Relaxed surfaces of CaNiSn3 (Cmmm)

Miller indices refer to the conventional cell with roughly a = 4.5 Å, b = 24.1 Å, c = 4.5 Å. A slab's termination, or an adsorbate's site, needn't be the most stable one. Unless it was free, the lattice is the bulk crystal's, which may come from another functional.

A (010) slab (2 Ca, 2 Ni and 6 Sn atoms), relaxed in r2SCAN:
10
Lattice="4.4771 0 0 0 4.469 0 0 0 24.1232" pbc="T T F"
Sn 0 0 7.442
Sn 2.239 2.235 7.394
Ni 2.239 0 8.718
Ca 0 2.235 10.108
Sn 2.239 0 11.175
Sn 2.239 2.235 12.948
Ca 0 0 14.015
Ni 2.239 2.235 15.405
Sn 2.239 0 16.729
Sn 0 2.235 16.681

A (010) slab with H added as an adsorbate (4 Ca, 1 H, 4 Ni and 12 Sn atoms), relaxed in r2SCAN with the first 10 atoms held:
21
Lattice="4.4771 4.469 0 -4.4771 4.469 0 0 0 24.1232" pbc="T T F"
Sn -2.239 2.235 6.144
Sn 2.239 2.235 6.144
Sn 0 0 6.192
Sn 0 4.469 6.192
Ni -2.239 4.469 7.468
Ni 2.239 4.469 7.468
Ca 0 2.235 8.858
Ca 0 6.704 8.858
Sn -2.239 4.469 9.925
Sn 2.239 4.469 9.925
Sn -2.1 6.703 11.691
Sn 2.1 6.703 11.691
Ca 0 0.158 12.69
Ca 0 4.31 12.687
Ni -2.154 2.233 14.149
Ni 2.154 2.233 14.149
Sn 0 6.701 15.097
Sn -2.236 4.466 15.38
Sn 2.236 4.466 15.38
Sn 0 2.235 15.5
H 0 2.212 17.22
